Relaxed surfaces of Li3PaSe4 (P2/c)

Miller indices refer to the conventional cell with roughly a = 6.8 Å, b = 8.0 Å, c = 7.0 Å, beta = 110.2°. A slab's termination, or an adsorbate's site, needn't be the most stable one. Unless it was free, the lattice is the bulk crystal's, which may come from another functional.

A (010) slab (12 Li, 4 Pa and 16 Se atoms), relaxed in r2SCAN:
32
Lattice="6.8227 0 0 -2.3889 6.5381 0 0 0 29.7945" pbc="T T F"
Se 1.644 0.058 7.906
Se 3.984 3.211 7.906
Li -0.597 1.635 8.261
Li 1.62 4.904 8.258
Pa 2.814 1.635 9.695
Li -1.792 4.904 9.664
Se 0.542 3.282 9.988
Se 2.698 6.525 9.988
Se 3.845 3.27 11.828
Se -0.606 6.537 11.828
Li -0.597 1.635 12.098
Pa 1.62 4.904 12.093
Li 2.814 1.635 13.933
Se 0.459 3.311 13.912
Se 2.78 6.496 13.912
Li -1.792 4.904 14.028
Li -0.597 1.635 15.767
Se 1.654 0.042 15.883
Se 3.975 3.227 15.883
Li 1.62 4.904 15.862
Pa 2.814 1.635 17.702
Li -1.792 4.904 17.697
Se 5.04 0.001 17.966
Se 0.589 3.268 17.966
Se 1.736 0.013 19.807
Se 3.892 3.256 19.807
Li -0.597 1.635 20.13
Pa 1.62 4.904 20.099
Li 2.814 1.635 21.537
Li -1.792 4.904 21.533
Se 0.45 3.327 21.888
Se 2.79 6.48 21.888

A (100) slab (12 Li, 4 Pa and 16 Se atoms), relaxed in r2SCAN with the first 12 atoms held:
32
Lattice="6.9609 0 0 0 7.9751 0 0 0 28.3166" pbc="T T F"
Se 5.225 3.075 12.504
Se 1.744 4.9 12.504
Se 1.664 0.993 12.586
Se 5.145 6.982 12.586
Li 6.36 0.828 14.158
Li 2.879 2.853 14.158
Li 6.36 5.122 14.158
Li 2.879 7.147 14.158
Se 4.094 0.993 15.73
Se 0.614 6.982 15.73
Se 0.534 3.075 15.813
Se 4.014 4.9 15.813
Li 5.131 2.764 8.414
Li 1.651 5.211 8.414
Se 2.827 3.145 9.309
Se 6.307 4.83 9.309
Se 6.429 0.951 9.371
Se 2.949 7.024 9.371
Li 4.139 0.867 10.943
Li 0.658 7.108 10.943
Pa 0.56 2.796 10.951
Pa 4.04 5.179 10.951
Li 1.782 0.922 17.316
Li 5.263 7.053 17.316
Pa 5.188 2.848 17.368
Pa 1.707 5.127 17.368
Se 2.869 3.053 18.878
Se 6.35 4.923 18.878
Se 6.164 1.019 19.092
Se 2.683 6.956 19.092
Li 3.827 0.976 19.904
Li 0.347 7 19.904

A (110) slab (18 Li, 6 Pa and 24 Se atoms), relaxed in r2SCAN with the first 24 atoms held:
48
Lattice="6.9609 0 0 2.3415 10.2307 0 0 0 31.7865" pbc="T T F"
Se 1.816 3.804 12.745
Li 7.562 6.238 12.685
Se 6.427 8.87 12.677
Li 2.911 1.287 12.817
Se 0.525 0.21 14.046
Li 6.391 2.727 13.974
Se 5.217 5.375 14.114
Li 4.082 8.007 14.106
Pa 2.911 4.21 15.165
Se 4.006 1.759 15.29
Se 1.736 6.797 15.257
Li 7.562 9.585 15.375
Li 1.74 0.645 16.412
Se 7.566 3.434 16.53
Se 5.297 8.472 16.496
Pa 6.391 6.021 16.621
Li 5.221 2.224 17.68
Se 4.086 4.856 17.673
Se 8.777 10.021 17.741
Li 2.911 7.504 17.813
Se 7.486 6.427 19.041
Li 6.391 8.943 18.969
Se 2.875 1.361 19.109
Li 1.74 3.993 19.102
Se 3.914 7.498 7.957
Se 7.515 9.418 9.135
Li 1.764 7.104 9.274
Li 3.967 1.334 9.545
Pa 5.206 8.128 10.082
Se 1.68 0.606 10.266
Se 6.508 5.739 10.283
Li 7.338 3.332 10.695
Se 5.207 2.262 11.51
Se 2.955 7.418 11.635
Pa 8.723 9.996 11.625
Li 4.355 4.796 11.676
Li 4.947 5.434 20.111
Pa 0.579 0.235 20.161
Se 6.347 2.813 20.151
Se 4.095 7.969 20.277
Li 1.964 6.899 21.092
Se 2.794 4.492 21.504
Se 7.622 9.625 21.52
Pa 4.096 2.103 21.705
Li 5.335 8.897 22.242
Li 7.539 3.126 22.512
Se 1.787 0.813 22.651
Se 5.389 2.733 23.829

A (021) slab (18 Li, 6 Pa and 24 Se atoms), relaxed in r2SCAN:
48
Lattice="6.8227 0 0 2.0449 15.3163 0 0 0 27.3731" pbc="T T F"
Se 5.592 13.364 7.882
Li 4.692 11.115 8.877
Li 3.552 14.584 8.907
Se 6.138 0.768 9.384
Se 3.729 8.597 9.367
Se 2.426 12.238 9.422
Pa 7.008 13.768 10.058
Pa 1.658 9.786 10.514
Li 4.011 1.984 10.583
Li 2.689 6.358 10.579
Se 1.821 3.753 11.059
Se 6.137 11.249 11.092
Se 7.278 7.499 11.151
Se 4.809 15.08 11.268
Li 0.502 1.359 11.656
Li 4.95 8.794 11.833
Li 6.491 5.214 12.148
Li 3.695 12.626 12.17
Se 8.143 14.077 12.748
Se 4.126 6.371 12.766
Se 5.104 2.492 12.912
Se 2.767 10.23 12.874
Pa 2.898 4.1 13.501
Li 1.582 7.9 13.653
Li 7.285 11.569 13.72
Pa 3.925 0.052 13.872
Se 1.719 1.661 14.461
Se 6.101 9.239 14.499
Se 0.724 5.392 14.625
Se 4.741 13.097 14.607
Li 5.173 6.843 15.203
Li 2.376 14.255 15.225
Li 3.918 10.675 15.541
Li 6.32 2.793 15.717
Se 4.058 4.389 16.105
Se 8.413 11.97 16.222
Se 5.001 0.4 16.314
Se 2.731 8.22 16.281
Li 2.812 2.168 16.79
Li 6.178 13.111 16.794
Pa 7.209 9.683 16.859
Pa 1.859 5.7 17.315
Se 0.685 3.385 17.989
Se 6.442 7.231 17.951
Se 5.138 10.871 18.006
Li 5.315 4.885 18.466
Li 4.176 8.354 18.496
Se 3.276 6.105 19.491
